Relaxed crystal structures

Y7FeI12 (R-3), relaxed in r2SCAN+rVV10:
{"group": "R-3", "cell": {"a": 15.366, "c": 10.674}, "sites": [["Y", "3a", 0, 0, 0], ["Y", "18f", 0.0435, 0.1569, 0.363], ["Fe", "3b", 0, 0, 0.5], ["I", "18f", 0.0165, 0.5871, 0.161], ["I", "18f", 0.0509, 0.1814, 0.8384]]}

YFeO3 (Pnma), relaxed in r2SCAN+rVV10:
{"group": "Pnma", "cell": {"a": 5.59, "b": 7.574, "c": 5.253}, "sites": [["Y", "4c", 0.0704, 0.25, 0.9809], ["Fe", "4b", 0, 0, 0.5], ["O", "4c", 0.4611, 0.25, 0.111], ["O", "8d", 0.3047, 0.0569, 0.692]]}

YFeO3 (P63/mmc), relaxed in r2SCAN+rVV10:
{"group": "P6_3/mmc", "cell": {"a": 3.521, "c": 11.587}, "sites": [["Y", "2a", 0, 0, 0], ["Fe", "2c", "1/3", "2/3", 0.25], ["O", "2b", 0, 0, 0.25], ["O", "4f", "1/3", "2/3", 0.0857]]}

YFeN2 (I-42d), relaxed in r2SCAN+rVV10:
{"group": "I-42d", "cell": {"a": 5.4, "c": 7.15}, "sites": [["Fe", "4a", 0, 0, 0], ["Y", "4b", 0, 0, 0.5], ["N", "8d", 0.1979, 0.25, 0.125]]}

Fe2NI (Pna21), relaxed in r2SCAN+rVV10:
{"group": "Pna2_1", "cell": {"a": 6.43, "b": 7.288, "c": 6.15}, "sites": [["N", "4a", 0.062, 0.1276, 0], ["Fe", "4a", 0.0284, 0.0518, 0.2951], ["Fe", "4a", 0.3452, 0.196, 0.9532], ["I", "4a", 0.0929, 0.6227, 0.008]]}

FeSI (I212121), relaxed in r2SCAN+rVV10:
{"group": "I2_12_12_1", "cell": {"a": 5.627, "b": 5.898, "c": 10.67}, "sites": [["Fe", "4c", 0, 0.25, 0.1025], ["S", "4b", 0.25, 0.4569, 0], ["I", "4a", 0.2604, 0, 0.25]]}

Fe2OI4 (C2/m), relaxed in r2SCAN+rVV10:
{"group": "C2/m", "cell": {"a": 19.211, "b": 4.073, "c": 6.368, "beta": 99.15}, "sites": [["Fe", "4i", 0.0846, 0, 0.9321], ["O", "2a", 0, 0, 0], ["I", "4i", 0.1846, 0, 0.2338], ["I", "4i", 0.4012, 0, 0.3191]]}

FeSeI (I212121), relaxed in r2SCAN+rVV10:
{"group": "I2_12_12_1", "cell": {"a": 5.732, "b": 5.858, "c": 10.921}, "sites": [["Fe", "4c", 0, 0.25, 0.1072], ["Se", "4b", 0.25, 0.481, 0], ["I", "4a", 0.2604, 0, 0.25]]}

FeSeI (Pmn21), relaxed in r2SCAN+rVV10:
{"group": "Pmn2_1", "cell": {"a": 3.914, "b": 8.412, "c": 5.453}, "sites": [["Fe", "2a", 0, 0.1173, 0], ["Se", "2a", 0, 0.8793, 0.7515], ["I", "2a", 0, 0.365, 0.7542]]}

FeTeI (Pmn21), relaxed in r2SCAN+rVV10:
{"group": "Pmn2_1", "cell": {"a": 4.108, "b": 8.435, "c": 5.8}, "sites": [["Fe", "2a", 0, 0.1296, 0], ["Te", "2a", 0, 0.8639, 0.7695], ["I", "2a", 0, 0.3719, 0.7583]]}

FeTeI (I212121), relaxed in r2SCAN+rVV10:
{"group": "I2_12_12_1", "cell": {"a": 5.89, "b": 5.91, "c": 11.539}, "sites": [["Fe", "4c", 0, 0.25, 0.1187], ["Te", "4b", 0.25, 0.4991, 0], ["I", "4a", 0.2595, 0, 0.25]]}

FeSeI (P21/c), relaxed in r2SCAN+rVV10:
{"group": "P2_1/c", "cell": {"a": 8.476, "b": 6.648, "c": 6.435, "beta": 91.01}, "sites": [["Fe", "4e", 0.1164, 0.9083, 0.866], ["Se", "4e", 0.8808, 0.0638, 0.7591], ["I", "4e", 0.364, 0.0595, 0.7396]]}

YFe2O4 (R-3m), relaxed in r2SCAN+rVV10:
{"group": "R-3m", "cell": {"a": 3.474, "c": 24.613}, "sites": [["Y", "3a", 0, 0, 0], ["Fe", "6c", 0, 0, 0.2119], ["O", "6c", 0, 0, 0.2908], ["O", "6c", 0, 0, 0.127]]}
